Relaxed point defects in Zn2GaO2N (Cmc21)

Each is one defect in a periodic cell, named by the atoms that it adds and removes. Nearby atoms may have rearranged, and its site needn't be the most stable one. Unless it was free, the lattice is the bulk crystal's, which may come from another functional.

O in place of one Zn atom (Ga12N12O25Zn23, charge -2), loosely relaxed in r2SCAN:
72
Lattice="-9.6066 0 0 -4.8033 8.3852 0 0 0 -10.4587" pbc="T T T"
Ga -4.861 0.907 -10.455
Zn -6.392 3.696 -10.445
Zn -3.279 3.774 -10.44
Zn -11.186 6.622 -10.436
O -3.282 1.859 -9.853
O -11.179 4.663 -9.852
O -8.078 4.655 -9.855
O -6.344 7.425 -9.864
O -6.228 1.913 -9.755
N -9.748 1.995 -9.825
N -4.854 4.722 -9.789
N -9.572 7.514 -9.778
O -12.846 7.238 -9.736
Ga -9.521 1.866 -7.909
Ga -4.824 4.721 -7.91
Ga -9.592 7.508 -7.895
Zn -6.363 1.8 -7.826
Zn -3.237 1.84 -7.849
Zn -11.16 4.631 -7.842
Zn -8.062 4.612 -7.838
Zn -12.858 7.441 -7.815
Zn -6.35 7.43 -7.846
O -1.512 0.965 -7.269
O -6.35 3.764 -7.253
O -3.275 3.764 -7.259
O -8.059 6.537 -7.255
O -8.054 0.948 -7.158
N -9.616 3.627 -7.166
O -11.107 6.542 -7.24
N -4.767 0.853 -7.145
N -4.824 6.448 -7.143
Ga -4.785 0.871 -5.268
Ga -9.624 3.619 -5.255
Ga -4.805 6.439 -5.268
Zn -1.508 0.978 -5.218
Zn -6.347 3.76 -5.25
Zn -3.261 3.755 -5.229
Zn -8.054 6.545 -5.228
Zn -11.138 6.561 -5.226
Zn -8.072 0.97 -4.933
O -6.27 1.878 -4.696
O -11.156 4.641 -4.668
O -8.076 4.624 -4.665
O -12.864 7.34 -4.691
O -6.342 7.421 -4.652
O -3.255 1.837 -4.65
N -4.808 4.708 -4.511
N -9.589 7.518 -4.512
N -9.684 1.967 -4.404
O -7.907 0.882 -2.706
Zn -3.229 1.85 -2.625
Zn -6.285 1.855 -2.6
Zn -11.149 4.622 -2.642
Zn -8.059 4.624 -2.636
Ga -4.807 4.729 -2.622
Zn -12.833 7.383 -2.588
Ga -9.595 7.527 -2.621
Zn -6.325 7.455 -2.621
Ga -9.485 1.856 -2.364
O -8.037 6.553 -2.05
O -1.584 0.952 -2.019
O -6.347 3.768 -2.032
O -3.259 3.769 -2.025
O -11.112 6.535 -2.016
N -4.759 0.882 -1.89
N -9.608 3.724 -1.909
N -4.798 6.472 -1.907
O -8.919 1.357 -0.425
Zn -1.65 0.923 -0.013
Ga -9.636 3.767 -0.038
Ga -4.755 6.505 -0.009
Zn -8.035 6.552 -0.029

O in place of one Zn atom (Ga12N12O25Zn23, charge +1, atomic moments summing to 0.8 μB), loosely relaxed in r2SCAN:
72
Lattice="-9.6066 0 0 -4.8033 8.3852 0 0 0 -10.4587" pbc="T T T"
Zn -11.184 6.611 -10.455
O -8.397 1.329 -10.261
O -3.226 1.834 -9.88
O -11.127 4.585 -9.881
O -8.051 4.636 -9.886
O -6.313 7.434 -9.868
N -9.318 1.945 -9.75
O -6.25 1.941 -9.768
N -4.813 4.695 -9.765
O -12.862 7.256 -9.792
N -9.585 7.511 -9.765
Zn -3.274 1.842 -7.853
Zn -11.179 4.646 -7.853
Ga -4.808 4.708 -7.878
Zn -12.85 7.394 -7.858
Ga -9.605 7.502 -7.876
Zn -6.344 1.832 -7.81
Zn -8.023 4.636 -7.846
Zn -6.345 7.389 -7.839
Ga -9.566 1.865 -7.612
O -1.54 0.947 -7.316
O -3.255 3.746 -7.276
O -8.058 6.54 -7.273
O -8.035 0.921 -7.206
N -9.603 3.673 -7.211
O -6.347 3.759 -7.243
O -11.125 6.536 -7.244
N -4.789 0.857 -7.142
N -4.802 6.449 -7.141
Ga -4.802 0.86 -5.257
Ga -9.61 3.687 -5.288
Zn -3.254 3.745 -5.251
Ga -4.789 6.442 -5.26
Zn -1.589 0.927 -5.23
Zn -6.338 3.736 -5.226
Zn -8.058 6.544 -5.246
Zn -11.152 6.56 -5.224
Zn -8.023 0.918 -5.121
O -3.261 1.828 -4.65
O -11.144 4.625 -4.679
O -8.069 4.619 -4.677
O -6.343 7.411 -4.659
O -6.323 1.831 -4.647
N -9.636 1.924 -4.621
O -12.866 7.384 -4.63
N -4.794 4.699 -4.535
N -9.592 7.504 -4.52
Ga -9.585 1.91 -2.721
Zn -8.027 4.637 -2.665
Zn -11.177 4.652 -2.663
Ga -4.795 4.718 -2.655
Zn -6.339 7.398 -2.653
Zn -6.361 1.824 -2.592
Zn -3.279 1.862 -2.644
Zn -12.858 7.434 -2.571
Ga -9.604 7.517 -2.634
O -8.064 0.96 -2.278
O -1.525 0.973 -2.059
N -9.607 3.662 -1.985
O -6.342 3.763 -2.045
O -3.247 3.761 -2.036
O -11.13 6.54 -2.017
O -8.052 6.544 -2.032
N -4.789 0.881 -1.901
N -4.808 6.455 -1.916
Zn -1.819 0.774 -0.168
Ga -9.587 3.879 -0.156
Ga -4.869 0.881 -0.02
Zn -6.335 3.738 -0.043
Zn -3.262 3.764 -0.023
Ga -4.763 6.45 -0.035
Zn -8.047 6.559 -0.021

O in place of one Zn atom (Ga12N12O25Zn23, charge -1, atomic moments summing to 0.8 μB), loosely relaxed in r2SCAN:
72
Lattice="-9.6066 0 0 -4.8033 8.3852 0 0 0 -10.4587" pbc="T T T"
Zn -3.231 3.769 -10.447
Zn -11.18 6.632 -10.445
O -3.2 1.827 -9.885
O -11.127 4.661 -9.868
O -8.024 4.681 -9.86
O -6.251 1.916 -9.802
N -4.797 4.709 -9.779
O -12.84 7.269 -9.775
O -6.358 7.369 -9.844
N -9.574 7.53 -9.774
N -9.515 2.139 -9.634
Zn -6.362 1.816 -7.869
Zn -3.236 1.832 -7.857
Ga -4.797 4.715 -7.9
Zn -12.845 7.429 -7.856
Ga -9.593 7.516 -7.889
Zn -8.03 4.627 -7.837
Zn -11.145 4.65 -7.849
Zn -6.343 7.406 -7.833
Ga -9.549 1.879 -7.731
O -1.525 0.946 -7.255
O -3.243 3.754 -7.275
O -8.059 6.546 -7.256
O -8.034 0.936 -7.156
N -4.782 0.871 -7.156
O -6.331 3.762 -7.244
O -11.11 6.551 -7.233
N -9.596 3.674 -7.148
N -4.794 6.45 -7.142
Ga -4.796 0.875 -5.276
Ga -9.605 3.671 -5.253
Zn -3.241 3.767 -5.252
Ga -4.777 6.447 -5.265
Zn -1.543 0.959 -5.202
Zn -6.328 3.753 -5.231
Zn -8.056 6.546 -5.237
Zn -11.141 6.565 -5.217
Zn -8.042 0.956 -5.08
O -3.26 1.849 -4.677
O -6.299 1.855 -4.663
O -6.335 7.41 -4.674
O -11.142 4.642 -4.646
O -8.056 4.63 -4.65
O -12.857 7.384 -4.643
N -9.636 1.95 -4.515
N -4.784 4.711 -4.515
N -9.585 7.523 -4.521
Zn -3.282 1.874 -2.668
Zn -6.336 7.392 -2.666
Zn -6.337 1.842 -2.588
Ga -9.571 1.88 -2.576
Zn -11.142 4.638 -2.624
Zn -8.038 4.616 -2.633
Ga -4.787 4.731 -2.626
Zn -12.844 7.433 -2.562
Ga -9.598 7.533 -2.632
O -7.998 0.942 -2.389
O -1.601 0.938 -2.147
O -6.33 3.774 -2.036
O -3.24 3.766 -2.024
O -11.114 6.543 -2.023
O -8.053 6.543 -2.05
N -4.772 0.889 -1.903
N -9.597 3.67 -1.918
N -4.802 6.472 -1.903
Zn -1.778 0.748 -0.188
O -9.447 1.169 -0.106
Ga -9.568 3.831 -0.062
Ga -4.864 0.912 -0.013
Zn -6.338 3.723 -0.002
Ga -4.748 6.488 -0.007
Zn -8.056 6.556 -0.029

O in place of one Ga atom (Ga11N12O25Zn24, charge +1, atomic moments summing to 1.7 μB), loosely relaxed in r2SCAN:
72
Lattice="-9.6066 0 0 -4.8033 8.3852 0 0 0 -10.4587" pbc="T T T"
Zn -8.064 1.012 -10.338
Zn -1.532 1.012 -10.33
O -6.34 1.886 -9.872
O -3.262 1.883 -9.868
O -11.176 4.706 -9.928
O -8.024 4.702 -9.929
O -12.889 7.485 -9.85
O -6.321 7.485 -9.851
N -4.794 4.747 -9.76
N -9.602 7.538 -9.754
N -9.603 2.191 -9.508
O -9.61 2.257 -8.11
Zn -6.322 1.869 -7.863
Zn -3.299 1.873 -7.857
Zn -11.233 4.629 -7.939
Zn -7.976 4.626 -7.94
Ga -4.799 4.74 -7.875
Ga -9.607 7.462 -7.867
Zn -12.847 7.413 -7.804
Zn -6.368 7.412 -7.806
N -9.609 3.506 -7.474
O -6.333 3.754 -7.264
O -3.263 3.756 -7.262
O -8.106 6.449 -7.266
O -11.106 6.452 -7.263
O -7.668 0.775 -7.147
N -4.806 0.843 -7.115
O -1.956 0.768 -7.142
N -4.804 6.469 -7.134
Ga -9.604 3.494 -5.394
Zn -8.017 0.89 -5.26
Zn -1.584 0.89 -5.261
Ga -4.802 0.854 -5.198
Zn -6.339 3.713 -5.218
Zn -3.254 3.711 -5.214
Ga -4.8 6.448 -5.241
Zn -11.151 6.506 -5.236
Zn -8.052 6.503 -5.238
O -11.084 4.53 -4.771
O -8.122 4.527 -4.772
N -9.604 1.81 -4.564
O -6.337 1.814 -4.591
O -3.267 1.811 -4.589
O -12.852 7.359 -4.595
O -6.356 7.361 -4.599
N -4.797 4.691 -4.545
N -9.6 7.47 -4.542
Ga -9.608 1.911 -2.661
Zn -11.15 4.63 -2.695
Zn -8.065 4.627 -2.698
Ga -4.801 4.734 -2.662
Ga -9.605 7.507 -2.658
Zn -6.369 1.835 -2.576
Zn -3.24 1.833 -2.575
Zn -12.865 7.451 -2.584
Zn -6.351 7.452 -2.584
O -6.356 3.776 -2.06
O -3.246 3.773 -2.059
O -11.147 6.541 -2.052
O -8.064 6.536 -2.053
N -4.805 0.866 -1.913
O -8.097 0.992 -1.913
O -1.508 0.994 -1.908
N -9.608 3.665 -1.939
N -4.806 6.47 -1.907
Zn -6.32 3.795 -0.057
Zn -3.268 3.792 -0.052
Ga -9.601 3.859 -0.077
Ga -4.799 0.891 -0.034
Ga -4.8 6.497 -0.025
Zn -11.176 6.638 -0.038
Zn -8.03 6.634 -0.038

O in place of one Ga atom (Ga11N12O25Zn24, charge +3), loosely relaxed in r2SCAN:
72
Lattice="-9.6066 0 0 -4.8033 8.3852 0 0 0 -10.4587" pbc="T T T"
Zn -7.998 0.946 -10.391
Zn -1.566 0.957 -10.368
O -6.351 1.884 -9.864
O -3.239 1.879 -9.86
O -11.169 4.685 -9.913
O -8.016 4.688 -9.923
N -4.79 4.735 -9.76
O -12.892 7.469 -9.833
N -9.604 7.532 -9.752
O -6.319 7.467 -9.832
N -9.619 2.213 -9.45
O -9.656 2.296 -8.119
Zn -11.267 4.681 -7.952
Zn -7.942 4.666 -7.958
Zn -6.321 1.881 -7.862
Zn -3.304 1.883 -7.857
Ga -4.8 4.745 -7.88
Ga -9.609 7.473 -7.87
Zn -12.845 7.425 -7.795
Zn -6.382 7.42 -7.799
N -9.606 3.487 -7.483
O -6.343 3.761 -7.263
O -3.247 3.763 -7.266
O -11.111 6.471 -7.251
O -8.106 6.463 -7.255
O -7.674 0.797 -7.148
O -1.966 0.775 -7.132
N -4.807 0.862 -7.119
N -4.808 6.484 -7.133
Zn -8.008 0.887 -5.257
Ga -9.606 3.501 -5.345
Ga -4.799 0.855 -5.193
Zn -1.604 0.882 -5.244
Zn -6.337 3.711 -5.21
Zn -3.254 3.714 -5.214
Zn -11.148 6.506 -5.216
Zn -8.057 6.497 -5.222
Ga -4.8 6.457 -5.234
O -11.089 4.529 -4.778
O -8.116 4.523 -4.781
N -9.608 1.791 -4.575
O -6.348 1.807 -4.599
O -3.258 1.814 -4.594
N -4.795 4.692 -4.556
O -12.85 7.369 -4.606
O -6.362 7.361 -4.599
N -9.599 7.474 -4.538
Ga -9.606 1.899 -2.658
Zn -11.152 4.629 -2.69
Zn -8.056 4.626 -2.691
Ga -4.802 4.733 -2.667
Ga -9.604 7.508 -2.651
Zn -6.359 1.839 -2.583
Zn -3.241 1.837 -2.573
Zn -12.859 7.436 -2.593
Zn -6.357 7.439 -2.586
O -6.353 3.772 -2.066
O -3.247 3.774 -2.067
O -11.147 6.537 -2.05
O -8.064 6.534 -2.051
N -4.802 0.871 -1.908
O -8.09 0.988 -1.922
O -1.507 0.985 -1.913
N -9.606 3.656 -1.948
N -4.804 6.471 -1.91
Zn -6.309 3.789 -0.07
Zn -3.271 3.785 -0.068
Ga -9.591 3.883 -0.099
Ga -4.793 0.885 -0.033
Ga -4.801 6.484 -0.029
Zn -11.172 6.629 -0.046
Zn -8.035 6.628 -0.044

O in place of one Ga atom (Ga11N12O25Zn24, charge -1), loosely relaxed in r2SCAN:
72
Lattice="-9.6066 0 0 -4.8033 8.3852 0 0 0 -10.4587" pbc="T T T"
Zn -1.494 1.06 -10.336
Zn -8.098 1.072 -10.196
O -8.026 4.715 -9.953
O -6.317 1.896 -9.87
O -3.25 1.885 -9.872
O -11.186 4.745 -9.932
O -12.886 7.495 -9.856
O -6.309 7.494 -9.87
N -4.795 4.746 -9.771
N -9.592 7.549 -9.753
N -9.628 2.204 -9.553
O -9.999 2.326 -8.139
Zn -8.009 4.542 -7.943
Zn -11.215 4.691 -7.903
Ga -4.787 4.695 -7.879
Ga -9.587 7.519 -7.85
Zn -6.382 1.814 -7.809
Zn -3.215 1.807 -7.822
Zn -6.348 7.361 -7.812
Zn -12.886 7.476 -7.786
N -9.649 3.583 -7.449
O -3.245 3.742 -7.277
O -6.322 3.751 -7.258
O -8.133 6.402 -7.285
O -11.135 6.536 -7.261
O -7.909 0.875 -7.2
N -4.823 0.881 -7.141
N -4.784 6.417 -7.134
O -1.971 0.615 -7.046
Ga -9.603 3.506 -5.447
Zn -8.039 0.918 -5.3
Ga -4.781 0.868 -5.264
Zn -1.529 0.89 -5.256
Zn -8.034 6.522 -5.278
Zn -6.338 3.709 -5.232
Zn -3.238 3.705 -5.246
Ga -4.785 6.435 -5.247
Zn -11.139 6.538 -5.249
O -8.114 4.542 -4.76
O -11.085 4.563 -4.762
O -6.333 1.811 -4.585
O -3.261 1.825 -4.578
O -6.333 7.332 -4.571
O -12.852 7.376 -4.588
N -9.598 1.852 -4.531
N -4.782 4.678 -4.539
N -9.578 7.49 -4.546
Zn -8.066 4.647 -2.709
Zn -11.143 4.656 -2.71
Ga -4.791 4.735 -2.659
Ga -9.592 7.534 -2.665
Zn -6.377 1.831 -2.573
Zn -3.239 1.841 -2.585
Ga -9.596 1.941 -2.642
Zn -12.864 7.492 -2.571
Zn -6.34 7.457 -2.575
O -6.353 3.786 -2.063
O -3.234 3.783 -2.053
O -11.14 6.571 -2.058
O -8.059 6.555 -2.047
N -4.801 0.883 -1.9
O -8.098 1.012 -1.877
O -1.508 0.998 -1.932
N -9.608 3.703 -1.939
N -4.79 6.472 -1.904
Ga -9.621 3.849 -0.064
Ga -4.791 0.911 -0.009
Zn -6.334 3.787 -0.042
Zn -3.25 3.787 -0.03
Ga -4.789 6.502 -0.018
Zn -8.024 6.639 -0.018
Zn -11.173 6.664 -0.026

O in place of one Ga atom (Ga11N12O25Zn24, charge -3), loosely relaxed in r2SCAN:
72
Lattice="-9.6066 0 0 -4.8033 8.3852 0 0 0 -10.4587" pbc="T T T"
Zn -8.055 6.517 -10.454
Zn -8.024 0.974 -10.41
Zn -1.472 0.965 -10.363
Zn -3.226 3.724 -10.433
O -6.286 1.846 -9.922
N -9.545 1.936 -9.92
O -8.059 4.605 -9.919
O -11.146 4.669 -9.9
O -12.843 7.406 -9.885
O -6.334 7.38 -9.886
O -3.21 1.828 -9.848
N -4.803 4.698 -9.796
N -9.573 7.53 -9.777
Zn -6.401 1.81 -7.864
Zn -8.257 4.281 -7.916
Ga -4.85 4.685 -7.904
Zn -11.254 4.753 -7.864
Zn -6.433 7.211 -7.872
Ga -9.564 7.548 -7.87
Zn -2.973 1.814 -7.751
Zn -12.938 7.541 -7.834
O -8.252 6.239 -7.361
O -6.402 3.759 -7.29
O -3.317 3.804 -7.28
O -11.169 6.631 -7.284
O -7.925 0.911 -7.186
N -4.79 0.958 -7.236
O -10.573 2.351 -7.172
N -4.797 6.42 -7.168
N -9.9 3.627 -7.061
O -2.313 0.192 -6.801
Zn -1.339 1.096 -5.463
Ga -4.704 0.935 -5.355
Zn -7.93 6.729 -5.409
Zn -8.036 1.023 -5.293
Zn -6.343 3.778 -5.272
Zn -3.208 3.775 -5.276
Ga -4.771 6.468 -5.273
Zn -11.107 6.625 -5.276
Ga -9.596 3.726 -5.192
O -6.27 1.873 -4.658
O -8.032 4.706 -4.697
O -3.217 1.907 -4.637
O -11.154 4.715 -4.617
N -4.769 4.712 -4.553
O -12.837 7.43 -4.646
O -6.249 7.37 -4.557
N -9.535 7.567 -4.583
N -9.534 1.978 -4.457
Zn -6.305 1.849 -2.661
Zn -3.191 1.855 -2.659
Zn -8.038 4.69 -2.691
Ga -4.776 4.736 -2.672
Ga -9.547 7.566 -2.694
Ga -9.572 1.951 -2.567
Zn -11.164 4.692 -2.619
Zn -12.841 7.47 -2.641
Zn -6.307 7.465 -2.612
O -7.992 0.978 -2.063
O -6.332 3.789 -2.071
O -11.102 6.621 -2.052
O -1.522 0.976 -2.022
N -9.592 3.762 -1.974
O -3.244 3.782 -2.015
O -8.034 6.584 -2.028
N -4.748 0.912 -1.925
N -4.756 6.471 -1.917
Ga -9.617 3.641 -0.07
Ga -4.737 0.892 -0.028
Zn -6.36 3.744 -0.044
Ga -4.769 6.456 -0.034
Zn -11.123 6.583 -0.017

O in place of one Ga atom (Ga11N12O25Zn24, charge +2, atomic moments summing to 0.9 μB), loosely relaxed in r2SCAN:
72
Lattice="-9.6066 0 0 -4.8033 8.3852 0 0 0 -10.4587" pbc="T T T"
Zn -8.015 0.959 -10.372
Zn -1.56 0.961 -10.365
O -6.351 1.881 -9.871
O -3.24 1.875 -9.868
O -11.173 4.69 -9.912
O -8.02 4.689 -9.916
N -4.789 4.73 -9.756
O -12.893 7.469 -9.838
N -9.604 7.534 -9.75
O -6.319 7.465 -9.844
N -9.61 2.211 -9.463
O -9.634 2.293 -8.116
Zn -6.326 1.873 -7.86
Zn -3.3 1.873 -7.856
Zn -11.269 4.678 -7.944
Zn -7.941 4.671 -7.945
Ga -4.8 4.74 -7.873
Ga -9.609 7.474 -7.865
Zn -12.858 7.427 -7.791
Zn -6.364 7.419 -7.802
N -9.611 3.488 -7.483
O -6.346 3.757 -7.263
O -3.247 3.758 -7.264
O -11.107 6.468 -7.254
O -8.108 6.464 -7.256
O -7.713 0.813 -7.168
O -1.915 0.796 -7.167
N -4.81 0.854 -7.115
N -4.806 6.468 -7.132
Zn -8.016 0.89 -5.265
Zn -1.585 0.887 -5.27
Ga -9.606 3.497 -5.337
Ga -4.804 0.854 -5.194
Zn -6.338 3.711 -5.21
Zn -3.257 3.709 -5.208
Ga -4.8 6.45 -5.239
Zn -11.151 6.511 -5.22
Zn -8.052 6.508 -5.22
O -11.088 4.533 -4.774
O -8.119 4.529 -4.777
N -9.606 1.799 -4.56
O -6.343 1.811 -4.598
O -3.261 1.808 -4.6
O -12.853 7.366 -4.602
O -6.355 7.368 -4.605
N -4.797 4.691 -4.548
N -9.6 7.474 -4.537
Ga -9.607 1.904 -2.657
Zn -11.154 4.631 -2.692
Zn -8.058 4.628 -2.695
Ga -4.8 4.729 -2.665
Ga -9.604 7.506 -2.654
Zn -6.365 1.835 -2.586
Zn -3.241 1.832 -2.588
Zn -12.864 7.441 -2.595
Zn -6.352 7.441 -2.594
O -6.357 3.772 -2.06
O -3.244 3.768 -2.061
O -11.148 6.538 -2.046
O -8.064 6.532 -2.047
N -4.804 0.868 -1.913
O -8.096 0.988 -1.91
O -1.507 0.987 -1.909
N -9.606 3.662 -1.941
N -4.805 6.466 -1.908
Zn -6.311 3.788 -0.065
Zn -3.27 3.781 -0.064
Ga -9.596 3.883 -0.092
Ga -4.794 0.885 -0.039
Ga -4.799 6.477 -0.029
Zn -11.175 6.634 -0.042
Zn -8.035 6.63 -0.043

O in place of one Ga atom (Ga11N12O25Zn24, charge -2, atomic moments summing to 0.8 μB), loosely relaxed in r2SCAN:
72
Lattice="-9.6066 0 0 -4.8033 8.3852 0 0 0 -10.4587" pbc="T T T"
Zn -8.054 6.534 -10.451
Zn -8.05 0.973 -10.391
Zn -1.497 0.961 -10.381
O -6.309 1.842 -9.907
O -3.235 1.835 -9.878
N -9.577 1.931 -9.854
O -8.065 4.613 -9.902
O -11.152 4.667 -9.914
O -12.852 7.405 -9.887
O -6.335 7.384 -9.887
N -4.797 4.695 -9.785
N -9.582 7.522 -9.76
Zn -6.413 1.811 -7.856
Zn -8.127 4.487 -7.898
Ga -4.818 4.685 -7.895
Zn -11.263 4.792 -7.907
Zn -6.369 7.308 -7.856
Ga -9.575 7.564 -7.857
Zn -3.101 1.835 -7.828
Zn -12.93 7.536 -7.836
O -10.261 2.514 -7.549
O -6.373 3.762 -7.275
O -3.266 3.776 -7.278
O -8.177 6.372 -7.296
O -11.16 6.634 -7.269
O -7.929 0.905 -7.189
N -4.81 0.949 -7.196
N -4.785 6.415 -7.16
N -9.8 3.734 -7.149
O -2.12 0.452 -6.965
Ga -4.742 0.918 -5.319
Zn -8.047 0.987 -5.3
Zn -1.435 0.964 -5.315
Zn -6.333 3.744 -5.254
Zn -3.214 3.755 -5.258
Ga -4.779 6.454 -5.27
Zn -11.132 6.609 -5.266
Zn -7.993 6.611 -5.31
Ga -9.578 3.672 -5.229
O -11.125 4.672 -4.658
O -8.038 4.655 -4.665
O -6.301 1.85 -4.628
O -3.231 1.876 -4.619
O -12.857 7.413 -4.631
O -6.293 7.372 -4.584
N -9.559 7.546 -4.565
N -9.578 1.933 -4.503
N -4.774 4.701 -4.549
Ga -4.781 4.723 -2.666
Ga -9.571 7.548 -2.678
Zn -6.332 1.835 -2.627
Zn -3.218 1.842 -2.63
Ga -9.589 1.934 -2.604
Zn -11.15 4.67 -2.635
Zn -8.043 4.661 -2.641
Zn -6.324 7.443 -2.601
Zn -12.852 7.459 -2.627
O -6.331 3.776 -2.053
O -11.12 6.593 -2.054
O -8.03 0.972 -2.041
O -1.528 0.963 -2.024
N -9.6 3.718 -1.952
O -3.24 3.774 -2.036
O -8.049 6.569 -2.027
N -4.772 0.892 -1.914
N -4.773 6.459 -1.919
Ga -4.769 0.881 -0.022
Ga -9.622 3.639 -0.045
Zn -6.356 3.74 -0.027
Zn -3.232 3.734 -0.006
Ga -4.778 6.452 -0.033
Zn -11.132 6.585 -0.023

N in place of one Zn atom (Ga12N13O24Zn23, charge +1), loosely relaxed in r2SCAN:
72
Lattice="-9.6066 0 0 -4.8033 8.3852 0 0 0 -10.4587" pbc="T T T"
N -8.452 1.185 -10.366
Zn -11.203 6.657 -10.445
N -9.296 1.765 -9.877
O -3.195 1.829 -9.879
O -11.143 4.59 -9.882
O -8.066 4.607 -9.891
O -6.314 7.428 -9.871
O -6.211 1.921 -9.776
N -4.825 4.695 -9.766
O -12.875 7.255 -9.758
N -9.575 7.499 -9.768
Zn -3.268 1.844 -7.86
Zn -11.183 4.648 -7.853
Ga -4.811 4.711 -7.887
Ga -9.592 7.505 -7.879
Zn -6.32 1.828 -7.84
Zn -8.013 4.622 -7.847
Zn -12.851 7.396 -7.822
Zn -6.34 7.393 -7.845
O -1.538 0.942 -7.298
Ga -9.564 1.871 -7.32
O -3.255 3.749 -7.278
O -8.049 6.532 -7.281
O -8.014 0.926 -7.182
N -9.603 3.703 -7.19
O -6.342 3.753 -7.243
O -11.115 6.54 -7.247
N -4.772 0.853 -7.136
N -4.808 6.446 -7.132
Ga -4.798 0.863 -5.257
Ga -9.617 3.752 -5.264
Zn -3.264 3.756 -5.26
Ga -4.793 6.442 -5.257
Zn -8.053 6.556 -5.26
Zn -1.628 0.914 -5.189
Zn -6.33 3.738 -5.234
Zn -11.15 6.576 -5.234
Zn -7.983 0.914 -5.05
N -9.646 1.945 -4.691
O -11.164 4.649 -4.669
O -8.057 4.636 -4.672
O -6.3 1.845 -4.641
O -3.268 1.844 -4.642
O -12.866 7.376 -4.633
O -6.345 7.411 -4.645
N -4.797 4.705 -4.525
N -9.587 7.505 -4.518
Ga -9.603 1.922 -2.771
Zn -8.013 4.642 -2.676
Zn -11.208 4.673 -2.667
Zn -6.343 1.827 -2.577
Zn -3.29 1.871 -2.64
Ga -4.8 4.723 -2.646
Zn -12.863 7.438 -2.571
Zn -6.341 7.388 -2.644
Ga -9.599 7.519 -2.632
O -8.068 0.978 -2.408
O -1.525 0.977 -2.089
N -9.62 3.669 -2.016
O -6.347 3.764 -2.045
O -3.253 3.763 -2.028
O -8.054 6.538 -2.02
O -11.132 6.552 -2.007
N -4.779 0.873 -1.89
N -4.804 6.461 -1.906
Zn -1.837 0.751 -0.203
Ga -9.611 4.016 -0.221
Ga -4.858 0.882 -0.004
Zn -6.326 3.707 -0.038
Zn -3.284 3.749 -0.014
Ga -4.759 6.436 -0.023
Zn -8.03 6.557 -0.007

N in place of one Zn atom (Ga12N13O24Zn23, charge +3), loosely relaxed in r2SCAN:
72
Lattice="-9.6066 0 0 -4.8033 8.3852 0 0 0 -10.4587" pbc="T T T"
N -8.479 0.926 -10.313
O -13.008 8.135 -10.041
N -9.276 1.75 -9.892
O -3.285 1.827 -9.861
O -11.06 4.503 -9.889
O -8.015 4.615 -9.872
O -6.359 7.438 -9.852
O -6.361 1.881 -9.831
N -4.736 4.741 -9.748
N -9.634 7.505 -9.739
Zn -6.319 1.858 -7.855
Zn -3.283 1.837 -7.831
Zn -11.153 4.601 -7.839
Zn -8.004 4.625 -7.833
Ga -4.775 4.716 -7.848
Zn -6.374 7.397 -7.801
Ga -9.605 7.504 -7.846
Ga -9.57 1.857 -7.603
Zn -12.805 7.416 -7.544
O -1.538 0.949 -7.317
O -3.24 3.747 -7.276
O -6.313 3.766 -7.253
O -11.13 6.51 -7.254
O -8.068 6.53 -7.272
O -8.014 0.947 -7.228
N -9.574 3.651 -7.197
N -4.811 0.86 -7.133
N -4.799 6.472 -7.148
Ga -9.583 3.664 -5.265
Ga -4.815 0.863 -5.245
Zn -1.589 0.933 -5.207
Zn -6.332 3.726 -5.223
Zn -3.246 3.729 -5.247
Ga -4.802 6.448 -5.239
Zn -11.138 6.514 -5.184
Zn -8.065 6.526 -5.241
Zn -7.999 0.938 -5.126
O -11.131 4.593 -4.677
O -8.053 4.608 -4.669
O -6.352 7.409 -4.674
O -6.334 1.829 -4.581
O -3.266 1.819 -4.647
N -9.609 1.893 -4.575
N -4.785 4.7 -4.55
O -12.86 7.401 -4.608
N -9.597 7.496 -4.533
Ga -9.626 1.911 -2.682
Zn -11.173 4.607 -2.675
Zn -8.016 4.641 -2.663
Ga -4.787 4.704 -2.677
Zn -6.381 7.418 -2.684
Ga -9.6 7.52 -2.658
Zn -3.311 1.85 -2.644
Zn -12.854 7.457 -2.568
Zn -6.379 1.844 -2.542
O -8.116 0.982 -1.97
O -1.555 0.965 -2.044
N -9.59 3.663 -1.976
O -6.327 3.781 -2.014
O -3.251 3.756 -2.036
O -11.153 6.524 -2.032
O -8.065 6.546 -2.009
N -4.819 6.476 -1.95
N -4.817 0.862 -1.897
Zn -1.857 0.807 -0.151
Ga -9.483 3.749 -0.143
Zn -10.907 6.368 -0.118
Ga -5.02 6.355 -0.129
Ga -4.906 0.871 -0.019
Zn -6.291 3.71 -0.009
Zn -3.233 3.733 -0.041
Zn -8.088 6.541 0
